Relaxed structures from a DFT study of F on O's site in a stack of amorphous HfO2 and amorphous SiO2 between TiN(001) electrodes with 1.7 more O per nm²

They can include metastable forms and reference structures, such as a clean host or a free molecule. Learned potentials proposed many of the starting structures, and made any amorphous part.

A periodic cell (FHf35N65O121Si24Ti65), relaxed in r2SCAN:
311
Lattice="10.79 0 0 0 10.79 0 -0.2897 2.055 31.5144" pbc="T T T"
N 10.541 1.128 -0.003
N 1.402 3.585 -0.001
N 5.513 4.411 0.026
N 0.544 7.717 0.015
N 8.839 9.407 0.04
N 2.221 10.218 0.04
N 6.362 0.287 0.05
N 3.909 1.938 0.057
N 8.035 2.737 0.108
N 9.678 5.269 0.081
Ti 0.98 5.687 0.144
N 7.163 6.874 0.074
Ti 2.622 8.137 0.15
N 4.663 8.545 0.061
Ti 4.292 10.624 0.088
Ti 5.939 2.326 0.173
Ti 3.463 4.009 0.151
Ti 5.095 6.487 0.152
N 8.451 0.683 2.105
Ti 10.525 1.093 2.086
N 1.789 1.509 2.089
Ti 3.839 1.901 2.138
N 5.955 2.334 2.136
Ti 8.085 2.743 2.123
N 10.105 3.17 2.091
Ti 1.348 3.533 2.137
N 3.453 3.997 2.126
N 7.608 4.82 2.11
Ti 9.642 5.242 2.132
N 0.954 5.661 2.113
Ti 3.031 6.074 2.131
N 5.119 6.493 2.126
Ti 7.22 6.917 2.124
N 9.26 7.328 2.094
Ti 0.496 7.77 2.143
N 2.61 8.159 2.123
N 6.786 8.981 2.098
Ti 8.851 9.405 2.117
N 0.129 9.821 2.078
Ti 2.183 10.266 2.116
N 4.288 10.641 2.127
Ti 6.391 0.258 2.15
Ti 5.574 4.42 2.17
Ti 4.719 8.585 2.16
N 10.513 1.101 4.242
Ti 5.949 2.327 4.226
N 1.37 3.582 4.235
Ti 3.442 3.999 4.228
N 5.533 4.414 4.246
N 9.674 5.246 4.234
Ti 0.97 5.67 4.216
Ti 5.106 6.493 4.216
N 0.546 7.747 4.23
Ti 2.617 8.155 4.235
N 4.708 8.569 4.249
Ti 6.792 8.99 4.237
N 8.854 9.399 4.225
Ti 4.283 10.649 4.249
N 6.37 11.051 4.25
Ti 8.438 0.685 4.3
Ti 1.796 1.51 4.298
N 3.861 1.926 4.265
N 8.024 2.753 4.256
Ti 10.09 3.163 4.283
Ti 7.611 4.823 4.276
N 3.037 6.079 4.255
N 7.195 6.903 4.251
Ti 9.264 7.321 4.268
Ti 0.133 9.825 4.261
N 2.205 10.236 4.266
Ti 1.345 3.594 6.347
N 3.44 4.008 6.33
Ti 5.53 4.42 6.319
Ti 9.666 5.251 6.322
N 5.12 6.492 6.329
Ti 0.553 7.752 6.326
N 2.633 8.16 6.344
Ti 4.722 8.563 6.33
Ti 8.866 9.388 6.332
N 8.435 0.679 6.378
Ti 10.512 1.089 6.378
N 1.783 1.517 6.386
Ti 3.86 1.938 6.427
N 5.938 2.334 6.35
Ti 8.003 2.764 6.406
N 10.078 3.17 6.393
N 7.599 4.826 6.369
N 0.958 5.672 6.351
Ti 3.061 6.088 6.401
Ti 7.176 6.896 6.403
N 9.269 7.319 6.38
N 6.791 8.981 6.391
N 0.136 9.817 6.38
Ti 2.205 10.227 6.423
N 4.289 10.64 6.374
Ti 6.367 11.036 6.351
Ti 8.4 0.636 8.432
Ti 1.733 1.58 8.439
Ti 5.908 2.346 8.431
Ti 10.089 3.228 8.436
Ti 3.428 4.026 8.375
N 5.505 4.42 8.378
Ti 7.588 4.787 8.445
N 9.677 5.24 8.416
Ti 0.9 5.696 8.426
Ti 5.143 6.504 8.402
N 0.559 7.747 8.441
Ti 2.646 8.151 8.414
N 4.748 8.577 8.409
N 8.872 9.386 8.417
Ti 4.362 10.574 8.385
N 3.835 1.919 8.547
N 1.331 3.628 8.467
N 3.046 6.086 8.52
Ti 9.325 7.311 8.459
Ti 6.82 9.031 8.523
Ti 0.098 9.753 8.459
N 6.352 11.044 8.477
N 10.511 1.102 8.573
N 7.998 2.743 8.62
N 7.211 6.897 8.553
N 2.25 10.231 8.733
O 8.488 0.684 10.477
O 5.81 2.484 10.505
O 7.57 4.764 10.523
O 2.893 8.076 10.461
O 0.159 9.885 10.486
O 1.646 1.931 10.607
O 3.115 4.024 10.576
O 0.981 5.809 10.591
O 5.175 6.451 10.562
O 9.22 7.102 10.557
O 7.127 8.9 10.627
Hf 3.835 2.104 10.678
O 10.067 3.06 10.697
Hf 3.245 6.114 10.654
Hf 7.162 6.784 10.708
Hf 7.758 2.774 10.884
Hf 10.571 0.998 11.048
Hf 2.146 9.808 10.971
O 3.976 10.839 11.239
Hf 1.012 3.936 11.362
Hf 10.459 7.025 12.04
Hf 7.914 10.145 12.004
O 1.336 8.169 12.384
O 6.801 1.113 12.484
O 1.336 11.1 12.466
O 2.697 5.522 12.623
O 9.421 1.058 12.692
O 10.52 5.029 12.695
O 9.369 8.814 12.731
O 3.821 2.147 12.772
O 7.981 3.428 12.874
O 7.136 6.613 12.881
O 6.116 9.48 12.983
Hf 4.934 11.194 13.149
O 5.166 4.467 13.299
O 1.399 3.154 13.485
Hf 2.252 7.155 13.825
Hf 6.961 4.797 13.878
Hf 3.406 3.967 14
O 4.134 7.658 13.973
Hf 8.066 1.717 14.11
Hf 6.089 7.88 14.143
Hf 1.876 1.073 14.226
O 10.511 7.029 14.252
O 3.374 10.37 14.289
O 8.257 10.436 14.39
Hf -0.053 4.479 14.639
Hf 9.892 9.004 14.675
O 0.295 10.726 14.931
O 5.967 11.616 14.939
O 9.778 2.7 15
O 1.867 5.473 14.984
O 3.536 2.124 15.12
O 6.833 3.202 15.315
O 8.683 5.02 15.415
O 6.349 6.185 15.427
O 8.013 8.188 15.377
O 1.65 8.356 15.424
O 5.527 9.018 15.824
O 4.243 4.31 15.867
Hf 3.509 9.191 16.073
O 1.305 2.022 16.21
Hf 7.152 10.254 16.207
O 8.21 1.365 16.337
Hf 5.119 2.274 16.25
Hf 10.291 1.091 16.465
Hf 8.38 6.607 16.588
O 3.441 7.055 16.579
O 0.208 5.003 16.681
Hf 1.351 6.734 16.789
O 9.347 9.982 16.758
Hf 5 5.797 16.903
O 3.144 10.834 17.006
Hf 8.109 3.321 17.067
O 10.144 7.554 17.052
O 6.043 11.515 17.493
O 6.174 4.042 17.606
O 9.902 2.704 17.782
O 6.812 6.779 17.869
Hf 2.231 1.57 17.961
O 4.1 2.556 18.11
O 1.476 8.496 18.132
O 0.528 11.048 18.084
O 8.789 5.057 18.248
O 7.124 9.364 18.167
Hf 10.342 9.238 18.364
Hf 0.105 4.262 18.578
O 4.207 9.005 18.576
O 1.544 5.855 18.676
O 4.486 6.255 18.808
O 7.466 2.293 18.936
O 1.559 3.112 19.084
Hf 5.796 7.993 19.135
Hf 5.651 3.176 19.331
Hf 7.046 11.072 19.251
F 9.116 7.632 19.512
Hf 2.529 9.227 19.657
O 9.035 10.452 19.861
O 2.771 11.343 19.877
Hf 2.906 5.816 20.127
O 5.381 12.068 20.141
Hf 8.371 5.828 20.166
O 0.456 9.358 20.344
O 6.981 4.332 20.594
O 10.138 4.766 20.566
O 6.379 9.466 20.603
O 4.535 4.539 20.675
O 6.277 6.712 20.711
O 3.014 7.66 20.707
Si 3.966 11.722 20.899
Si 10.022 10.101 21.14
Si 5.844 5.271 21.35
O 1.704 5.185 21.583
O 4.209 10.291 21.637
O 3.785 2.168 21.923
O -0.196 11.375 21.916
Si 0.291 4.561 21.975
Si 5.755 9.87 22.046
O 8.383 6.161 22.065
O 9.294 9.128 22.221
O 0.423 2.997 22.306
O 6.587 11.182 22.523
O 5.74 5.194 22.934
Si 0.478 1.563 23.005
O 5.685 8.774 23.215
O 10.368 5.197 23.281
O 2.013 11.905 23.312
Si 3.399 1.909 23.513
O 6.611 2.822 23.55
Si 8.93 5.903 23.554
O 0.655 8.516 23.551
Si 9.828 8.701 23.712
Si 6.265 12.065 23.87
O 3.21 9.221 23.988
Si 6.427 4.328 24.144
O 4.657 11.872 24.121
O 9.13 7.348 24.234
O 3.219 3.205 24.45
O 7.881 4.996 24.402
Si 4.638 8.595 24.447
O 10.531 12.234 24.431
Si 1.773 8.909 24.666
O 4.356 7.032 24.759
O 9.555 9.851 24.801
O 7.114 11.479 25.063
O 5.421 4.269 25.408
O 1.258 10.226 25.43
Si -0.202 10.939 25.436
O 1.965 7.667 25.69
Si 3.859 3.931 25.778
O 5.144 9.225 25.847
O 2.981 5.258 26.033
Si 3.304 6.812 26.004
Si 7.174 11.587 26.692
O 10.262 11.361 26.922
O 7.881 2.219 26.965
O 3.742 3.142 27.162
O 7.881 10.211 27.16
O 5.635 11.743 27.19
O 3.997 7.4 27.351
Si 4.919 8.748 27.414
O 8.209 4.815 27.593
O 8.668 7.5 27.613
O 1.699 12.443 27.637
O 10.183 3.017 27.829
Si 8.583 3.275 27.99
Si 0.118 12.37 28.03
O 6.314 8.476 28.133
Si 7.907 8.882 28.121
O 4.159 9.911 28.266
Si 2.817 2.557 28.379
Si 8.527 6.127 28.537
Si 4.998 11.289 28.613
O 3.924 12.403 29.205
O 2.074 3.525 29.406
O 9.788 5.643 29.449
O 8.082 2.915 29.475
O 8.659 9.285 29.483
O -0.101 11.795 29.494
O 7.324 6.508 29.557
O 6.229 11.057 29.583
Ti 8.13 2.766 31.3
Ti 1.591 3.575 31.285
Ti 9.868 5.268 31.28
Ti 8.935 9.349 31.301
Ti -0.156 11.846 31.346
Ti 7.27 6.844 31.372
N 2.746 8.13 31.496
Ti 6.483 11.061 31.452

A periodic cell (FHf35N65O121Si24Ti65), relaxed in HSE06:
311
Lattice="10.79 0 0 0 10.79 0 -0.2897 2.055 31.5144" pbc="T T T"
N 10.532 1.128 0.043
N 1.403 3.583 0.042
N 6.346 0.295 0.071
N 3.891 1.949 0.065
N 8.032 2.766 0.139
N 5.513 4.43 0.054
N 9.671 5.284 0.117
N 7.161 6.862 0.124
N 0.539 7.733 0.06
N 4.644 8.557 0.088
N 8.845 9.424 0.065
N 2.226 10.247 0.103
Ti 4.306 10.615 0.125
Ti 5.919 2.315 0.214
Ti 3.442 4.05 0.183
Ti 1.005 5.7 0.183
Ti 5.051 6.509 0.19
Ti 2.607 8.122 0.186
N 8.437 0.699 2.12
Ti 10.53 1.093 2.119
N 1.785 1.528 2.107
Ti 3.84 1.912 2.143
Ti 8.075 2.757 2.126
N 10.099 3.183 2.092
N 3.447 4.007 2.142
N 7.603 4.824 2.119
N 0.945 5.67 2.128
Ti 3.034 6.081 2.112
N 5.114 6.507 2.141
Ti 7.208 6.912 2.125
N 9.258 7.343 2.097
N 2.6 8.174 2.134
N 6.781 8.998 2.098
N 0.117 9.831 2.082
Ti 2.166 10.299 2.143
N 4.289 10.654 2.139
Ti 6.386 0.301 2.17
N 5.949 2.35 2.155
Ti 1.334 3.518 2.172
Ti 5.598 4.436 2.199
Ti 9.601 5.264 2.168
Ti 0.489 7.807 2.182
Ti 4.731 8.6 2.186
Ti 8.83 9.4 2.16
N 10.508 1.119 4.237
Ti 5.929 2.306 4.193
N 1.367 3.59 4.22
Ti 3.423 4.038 4.228
N 5.518 4.429 4.245
N 9.669 5.254 4.221
Ti 1 5.683 4.222
Ti 5.067 6.522 4.185
N 7.187 6.911 4.24
N 0.534 7.763 4.215
Ti 2.594 8.137 4.238
N 4.695 8.581 4.245
Ti 6.794 9.031 4.225
N 8.854 9.416 4.219
N 6.361 11.058 4.246
Ti 8.39 0.711 4.325
Ti 1.823 1.546 4.316
N 3.847 1.943 4.269
N 8.019 2.774 4.251
Ti 10.092 3.188 4.287
Ti 7.591 4.817 4.298
N 3.039 6.094 4.259
Ti 9.277 7.315 4.277
Ti 0.11 9.843 4.274
N 2.196 10.257 4.25
Ti 4.311 10.661 4.267
Ti 10.513 1.083 6.34
N 5.933 2.349 6.332
Ti 1.328 3.59 6.304
N 3.436 4.03 6.309
Ti 5.552 4.452 6.28
Ti 9.621 5.275 6.265
N 0.955 5.688 6.333
N 5.114 6.512 6.297
Ti 0.561 7.789 6.272
N 2.634 8.176 6.321
Ti 4.719 8.569 6.287
Ti 8.865 9.384 6.288
N 4.288 10.654 6.349
Ti 6.363 11.049 6.329
N 8.426 0.692 6.361
N 1.782 1.541 6.37
Ti 3.859 1.97 6.433
Ti 7.984 2.796 6.415
N 10.065 3.187 6.386
N 7.593 4.844 6.358
Ti 3.106 6.106 6.411
Ti 7.134 6.893 6.4
N 9.26 7.329 6.375
N 6.788 8.999 6.381
N 0.123 9.83 6.378
Ti 2.195 10.262 6.381
Ti 3.425 4.055 8.335
N 5.496 4.441 8.344
Ti 4.386 10.589 8.328
Ti 8.361 0.668 8.389
Ti 1.739 1.611 8.391
Ti 5.891 2.334 8.408
Ti 10.097 3.272 8.388
N 1.329 3.642 8.438
Ti 7.574 4.781 8.403
N 9.67 5.252 8.377
Ti 0.906 5.709 8.367
Ti 5.125 6.542 8.375
Ti 9.344 7.303 8.414
N 0.558 7.773 8.406
Ti 2.615 8.157 8.364
N 4.747 8.592 8.355
N 8.874 9.398 8.376
Ti 0.058 9.761 8.418
N 10.52 1.118 8.534
N 3.822 1.939 8.522
N 3.036 6.108 8.485
N 7.211 6.913 8.517
Ti 6.829 9.067 8.493
N 6.344 11.064 8.461
N 7.999 2.762 8.599
N 2.258 10.256 8.681
O 8.479 0.703 10.431
O 2.912 8.112 10.379
O 0.172 9.903 10.42
O 5.804 2.499 10.475
O 7.565 4.783 10.486
O 0.994 5.833 10.543
O 5.171 6.478 10.522
O 9.212 7.116 10.495
O 1.639 1.948 10.559
Hf 3.826 2.126 10.642
O 3.102 4.052 10.553
Hf 3.242 6.148 10.611
O 7.108 8.919 10.57
O 10.069 3.076 10.661
Hf 7.151 6.797 10.659
Hf 7.747 2.8 10.836
Hf 2.165 9.839 10.91
Hf 10.563 1.01 10.982
O 3.977 10.87 11.22
Hf 1.012 3.954 11.31
Hf 10.491 7.069 11.95
Hf 7.888 10.17 11.957
O 1.379 8.207 12.283
O 1.327 11.124 12.408
O 6.805 1.13 12.466
O 9.409 1.036 12.64
O 2.773 5.596 12.609
O 9.343 8.837 12.65
O 3.815 2.168 12.737
O 10.569 5.083 12.65
O 7.976 3.431 12.854
O 7.083 6.624 12.852
O 6.096 9.496 12.957
Hf 4.95 11.245 13.13
O 5.203 4.445 13.347
O 1.437 3.191 13.419
Hf 2.2 7.191 13.784
Hf 7.011 4.822 13.885
Hf 3.421 4.008 13.984
O 4.094 7.751 14.047
Hf 8.121 1.745 14.08
O 10.639 7.162 14.121
Hf 6.078 7.899 14.126
Hf 1.876 1.116 14.155
O 3.364 10.426 14.247
O 8.229 10.441 14.356
Hf -0.048 4.475 14.595
Hf 9.861 9.039 14.587
O 9.889 2.668 14.895
O 0.297 10.716 14.87
O 5.975 11.681 14.932
O 1.878 5.504 14.959
O 3.542 2.165 15.083
O 8.793 5.185 15.17
O 8.041 8.174 15.337
O 6.917 3.269 15.414
O 6.364 6.198 15.433
O 1.694 8.343 15.45
O 5.574 9.056 15.805
O 4.258 4.329 15.885
Hf 3.538 9.182 15.948
O 1.358 1.943 16.207
Hf 5.115 2.336 16.234
Hf 7.172 10.296 16.196
O 8.288 1.362 16.256
Hf 10.335 11.849 16.426
Hf 8.394 6.578 16.53
O 0.227 4.979 16.646
O 3.494 7.082 16.628
O 9.344 9.968 16.747
Hf 1.391 6.721 16.789
Hf 5.027 5.804 16.937
O 10.154 7.51 17.038
O 3.213 10.75 17.027
Hf 8.022 3.144 17.285
O 6.172 11.64 17.489
O 6.12 4.004 17.703
O 9.907 2.64 17.771
O 6.832 6.759 17.869
Hf 2.254 1.471 17.962
O 4.089 2.5 18.113
O 0.542 10.98 18.057
O 8.771 4.971 18.199
O 1.463 8.427 18.174
O 7.085 9.388 18.171
Hf 10.347 9.194 18.346
Hf 0.129 4.213 18.527
O 1.575 5.784 18.651
O 4.247 9.007 18.783
O 4.498 6.255 18.85
O 1.55 3.038 19.033
O 7.47 2.262 19.078
Hf 5.829 7.961 19.176
Hf 7.047 11.019 19.311
Hf 5.572 3.116 19.395
F 9.082 7.571 19.496
Hf 2.506 9.158 19.703
O 9.017 10.431 19.89
O 2.745 11.281 19.929
Hf 2.897 5.776 20.135
Hf 8.369 5.756 20.142
O 5.348 11.99 20.154
O 0.413 9.309 20.335
O 10.139 4.714 20.526
O 6.963 4.291 20.604
O 4.534 4.508 20.696
O 6.286 6.675 20.736
O 6.416 9.433 20.666
O 2.906 7.587 20.771
Si 3.948 11.646 20.939
Si 10.012 10.061 21.156
Si 5.851 5.24 21.368
O 1.701 5.07 21.558
O 4.219 10.239 21.694
O 3.79 2.114 21.94
Si 0.272 4.499 21.948
O -0.166 11.311 21.932
O 8.39 6.099 22.039
Si 5.768 9.838 22.098
O 0.344 2.941 22.306
O 9.299 9.102 22.253
O 6.585 11.156 22.574
O 5.735 5.158 22.948
Si 0.461 1.523 23.024
O 10.373 5.169 23.25
O 5.692 8.749 23.27
O 2.003 11.92 23.349
Si 3.401 1.898 23.538
Si 8.934 5.863 23.531
O 6.605 2.796 23.581
O 0.658 8.477 23.591
Si 9.833 8.663 23.738
Si 6.26 12.044 23.916
O 3.207 9.187 24.027
Si 6.429 4.304 24.162
O 9.129 7.301 24.22
O 4.651 11.859 24.154
O 7.888 4.965 24.392
O 10.508 12.174 24.442
O 3.239 3.2 24.467
Si 4.636 8.572 24.492
Si 1.773 8.874 24.705
O 4.361 7.012 24.806
O 9.558 9.795 24.846
O 7.107 11.476 25.116
O 5.43 4.256 25.43
O 1.257 10.194 25.457
Si -0.206 10.897 25.466
O 1.97 7.643 25.737
Si 3.87 3.917 25.803
O 5.131 9.208 25.888
Si 3.312 6.794 26.05
O 2.993 5.24 26.07
Si 7.171 11.579 26.745
O 10.275 11.344 26.948
O 7.868 2.212 27.025
O 3.741 3.125 27.183
O 7.889 10.211 27.215
O 5.633 11.72 27.238
O 4.002 7.384 27.394
Si 4.921 8.733 27.454
O 8.226 4.815 27.641
O 8.685 7.5 27.667
O 1.696 12.437 27.668
O 10.175 2.997 27.86
Si 8.583 3.272 28.037
Si 0.118 12.357 28.059
O 6.323 8.466 28.157
Si 7.912 8.877 28.17
O 4.165 9.889 28.312
Si 2.818 2.547 28.405
Si 8.541 6.126 28.584
Si 4.993 11.271 28.657
O 3.917 12.39 29.23
O 2.076 3.513 29.432
O 8.084 2.929 29.523
O 9.789 5.648 29.511
O 8.65 9.278 29.538
O -0.091 11.797 29.532
O 7.328 6.512 29.59
O 6.219 11.052 29.633
Ti 8.115 2.776 31.338
Ti 1.639 3.594 31.307
Ti 9.868 5.281 31.336
Ti 8.954 9.335 31.344
Ti 7.246 6.839 31.385
Ti -0.214 11.87 31.37
N 2.741 8.143 31.468
Ti 6.495 11.11 31.489

A periodic cell (Hf35N65O122Si24Ti65), relaxed in HSE06:
311
Lattice="10.79 0 0 0 10.79 0 -0.2897 2.055 31.5144" pbc="T T T"
N 10.551 1.129 0.041
N 1.421 3.58 0.037
N 6.366 0.293 0.074
N 3.91 1.944 0.065
N 8.051 2.763 0.139
N 5.53 4.428 0.054
N 9.689 5.285 0.117
N 7.18 6.861 0.129
N 0.556 7.73 0.058
N 4.662 8.555 0.094
N 8.862 9.42 0.066
N 2.245 10.243 0.099
Ti 4.318 10.618 0.119
Ti 5.94 2.31 0.213
Ti 3.462 4.044 0.18
Ti 1.026 5.7 0.182
Ti 5.066 6.503 0.186
Ti 2.628 8.122 0.183
N 8.458 0.695 2.122
Ti 10.55 1.089 2.116
N 1.803 1.524 2.106
Ti 3.857 1.911 2.142
Ti 8.098 2.754 2.127
N 10.118 3.18 2.092
N 3.467 4.003 2.141
N 7.623 4.82 2.12
N 0.965 5.667 2.127
Ti 3.055 6.075 2.109
N 5.135 6.503 2.142
Ti 7.23 6.908 2.126
N 9.278 7.339 2.101
N 2.619 8.169 2.132
N 6.8 8.994 2.096
N 0.137 9.828 2.079
Ti 2.187 10.299 2.145
N 4.309 10.649 2.137
Ti 6.406 0.296 2.17
N 5.969 2.346 2.155
Ti 1.353 3.512 2.17
Ti 5.617 4.432 2.197
Ti 9.621 5.261 2.163
Ti 0.508 7.801 2.181
Ti 4.75 8.592 2.186
Ti 8.852 9.398 2.159
N 10.527 1.113 4.237
Ti 5.95 2.3 4.193
N 8.04 2.768 4.247
N 1.39 3.586 4.221
Ti 3.447 4.035 4.225
N 5.539 4.423 4.244
N 9.691 5.246 4.221
Ti 1.02 5.685 4.215
Ti 5.087 6.518 4.199
N 7.211 6.906 4.24
N 0.552 7.756 4.215
Ti 2.612 8.132 4.241
N 4.719 8.576 4.243
Ti 6.822 9.027 4.219
N 8.873 9.408 4.221
N 2.219 10.249 4.25
N 6.384 11.051 4.246
Ti 8.406 0.711 4.329
Ti 1.847 1.533 4.315
N 3.869 1.937 4.265
Ti 10.112 3.184 4.287
Ti 7.611 4.805 4.3
N 3.06 6.09 4.255
Ti 9.302 7.302 4.287
Ti 0.123 9.83 4.262
Ti 4.34 10.653 4.267
Ti 10.546 1.075 6.344
N 5.957 2.339 6.334
Ti 1.346 3.573 6.301
N 3.458 4.02 6.307
Ti 5.577 4.449 6.282
Ti 9.646 5.268 6.271
N 0.976 5.68 6.333
N 5.136 6.502 6.299
Ti 0.58 7.783 6.269
N 2.656 8.168 6.324
Ti 4.752 8.557 6.288
Ti 8.876 9.374 6.291
Ti 6.382 11.038 6.326
N 8.451 0.682 6.364
N 1.802 1.534 6.366
Ti 3.866 1.966 6.421
Ti 8.017 2.783 6.4
N 10.088 3.177 6.388
N 7.618 4.836 6.367
Ti 3.128 6.085 6.404
Ti 7.159 6.889 6.392
N 9.282 7.32 6.379
N 6.812 8.991 6.391
N 0.146 9.819 6.381
Ti 2.216 10.267 6.364
N 4.306 10.646 6.352
Ti 3.448 4.052 8.339
N 5.519 4.429 8.34
Ti 4.41 10.577 8.329
Ti 8.379 0.671 8.398
Ti 1.775 1.587 8.391
Ti 5.92 2.326 8.405
Ti 10.119 3.264 8.396
N 1.355 3.631 8.423
Ti 7.599 4.757 8.416
N 9.694 5.239 8.381
Ti 0.935 5.705 8.379
Ti 5.154 6.537 8.369
Ti 9.36 7.281 8.428
N 0.577 7.764 8.401
Ti 2.631 8.155 8.363
N 4.777 8.586 8.353
N 8.896 9.389 8.378
Ti 0.072 9.747 8.426
N 10.544 1.104 8.524
N 3.854 1.932 8.516
N 3.065 6.104 8.484
N 7.23 6.901 8.527
Ti 6.859 9.061 8.55
N 6.369 11.051 8.457
N 8.021 2.751 8.596
N 2.279 10.243 8.651
O 2.941 8.11 10.349
O 8.497 0.691 10.434
O 5.842 2.474 10.443
O 0.205 9.889 10.41
O 1.676 1.922 10.534
O 3.131 4.046 10.533
O 7.582 4.758 10.471
O 1.033 5.829 10.512
O 5.197 6.47 10.497
O 9.226 7.104 10.488
O 10.094 3.056 10.646
Hf 3.265 6.145 10.627
O 7.137 8.901 10.571
Hf 3.852 2.114 10.658
Hf 7.179 6.768 10.716
Hf 7.765 2.765 10.895
Hf 10.591 1 10.976
Hf 2.188 9.825 10.956
O 3.979 10.865 11.2
Hf 1.033 3.954 11.322
Hf 10.53 7.095 11.945
Hf 7.914 10.154 12.019
O 1.439 8.222 12.263
O 1.321 11.128 12.412
O 6.842 1.139 12.483
O 9.435 1.024 12.625
O 10.572 5.086 12.592
O 2.762 5.606 12.584
O 3.947 2.199 12.698
O 9.351 8.79 12.698
O 7.979 3.45 12.864
O 7.083 6.615 12.857
O 6.11 9.499 12.957
Hf 4.97 11.26 13.181
O 1.479 3.181 13.34
O 5.193 4.503 13.347
Hf 2.226 7.204 13.798
Hf 3.419 4.012 13.973
Hf 6.997 4.81 13.955
O 4.12 7.763 14.042
Hf 8.215 1.761 14.082
O -0.069 7.131 14.057
Hf 1.823 1.107 14.197
Hf 6.109 7.9 14.162
O 3.33 10.436 14.226
O 8.226 10.42 14.349
Hf -0.091 4.547 14.576
Hf 9.85 8.943 14.702
O 9.96 2.706 14.821
O 1.888 5.489 14.944
O 0.251 10.669 14.909
O 3.491 2.177 15.028
O 5.915 11.675 14.978
O 8.803 5.291 15.121
O 7.993 8.166 15.381
O 1.729 8.356 15.441
O 6.899 3.27 15.451
O 6.349 6.191 15.458
O 5.567 9.095 15.794
O 4.24 4.312 15.88
Hf 3.553 9.211 15.956
O 8.352 1.36 16.147
O 1.348 1.892 16.236
Hf 7.162 10.345 16.202
Hf 5.028 2.356 16.273
Hf 10.351 11.794 16.507
O 0.181 5.004 16.635
Hf 8.397 6.559 16.634
O 3.498 7.079 16.607
O 10.208 7.607 16.693
Hf 1.412 6.704 16.778
O 9.246 9.976 16.845
Hf 5.008 5.786 16.971
O 3.343 10.859 16.963
Hf 7.895 2.972 17.387
O 6.371 11.899 17.499
O 6.044 3.973 17.747
O 9.831 2.575 17.797
O 6.724 6.786 17.867
Hf 2.233 1.423 18.014
O 8.672 4.888 18.12
O 0.567 10.907 18.079
O 4.038 2.501 18.151
O 1.383 8.33 18.188
O 6.899 9.502 18.171
Hf 10.233 9.022 18.357
Hf 0.065 4.183 18.495
O 1.553 5.723 18.624
O 4.107 8.989 18.754
O 4.427 6.25 18.855
O 1.471 2.995 19.012
O 9.054 7.488 19.09
Hf 5.733 8.001 19.169
O 7.446 2.295 19.299
Hf 7.041 11.047 19.403
Hf 5.526 3.135 19.474
Hf 2.385 9.12 19.72
O 8.954 10.454 19.946
Hf 8.379 5.876 20.034
O 2.686 11.242 19.96
Hf 2.844 5.761 20.136
O 5.276 11.967 20.145
O 0.323 9.244 20.336
O 6.892 4.425 20.54
O 10.099 4.734 20.46
O 4.474 4.531 20.733
O 6.362 9.456 20.68
O 6.13 6.799 20.777
O 2.811 7.57 20.792
Si 3.898 11.62 20.955
Si 9.973 10.05 21.17
Si 5.796 5.329 21.35
O 1.659 4.997 21.538
O 4.175 10.234 21.74
O 3.75 2.111 21.935
Si 0.2 4.488 21.892
O -0.116 11.265 21.93
O 8.353 6.204 21.959
Si 5.729 9.841 22.119
O 0.201 2.931 22.281
O 9.251 9.131 22.292
O 6.543 11.17 22.578
O 5.692 5.199 22.935
Si 0.409 1.534 23.018
O 10.318 5.203 23.173
O 5.675 8.767 23.306
Si 8.881 5.903 23.444
O 1.956 12 23.386
Si 3.373 1.942 23.539
O 6.553 2.817 23.558
O 0.624 8.471 23.616
Si 9.797 8.664 23.76
Si 6.218 12.069 23.91
O 3.18 9.188 24.048
Si 6.396 4.335 24.123
O 9.083 7.302 24.214
O 4.612 11.889 24.167
O 7.863 4.98 24.316
O 10.442 12.158 24.429
O 3.239 3.256 24.456
Si 4.612 8.584 24.515
Si 1.743 8.876 24.72
O 4.343 7.027 24.842
O 9.53 9.776 24.891
O 7.078 11.507 25.111
O 5.43 4.291 25.424
O 1.235 10.209 25.456
Si -0.234 10.898 25.467
Si 3.874 3.946 25.802
O 1.947 7.657 25.769
O 5.104 9.228 25.912
O 2.988 5.255 26.116
Si 3.291 6.811 26.082
Si 7.163 11.593 26.735
O 7.875 2.217 27.028
O 10.272 11.357 26.954
O 3.75 3.126 27.172
O 7.878 10.222 27.211
O 5.633 11.735 27.25
O 3.982 7.404 27.428
Si 4.909 8.746 27.473
O 8.235 4.819 27.643
O 8.682 7.509 27.666
O 1.706 12.44 27.678
O 10.186 3.005 27.869
Si 8.592 3.276 28.032
Si 0.127 12.361 28.058
O 6.318 8.474 28.166
Si 7.906 8.887 28.16
O 4.168 9.905 28.343
Si 2.832 2.558 28.398
Si 8.548 6.133 28.578
Si 5.001 11.284 28.668
O 3.931 12.411 29.242
O 2.089 3.524 29.431
O 8.098 2.933 29.524
O 9.799 5.658 29.508
O 8.653 9.285 29.531
O -0.08 11.802 29.535
O 7.339 6.512 29.594
O 6.23 11.062 29.641
Ti 8.136 2.777 31.332
Ti 1.653 3.594 31.297
Ti 9.887 5.28 31.326
Ti 8.971 9.334 31.328
Ti 7.262 6.836 31.384
Ti -0.19 11.865 31.366
N 2.761 8.141 31.468
Ti 6.516 11.112 31.488
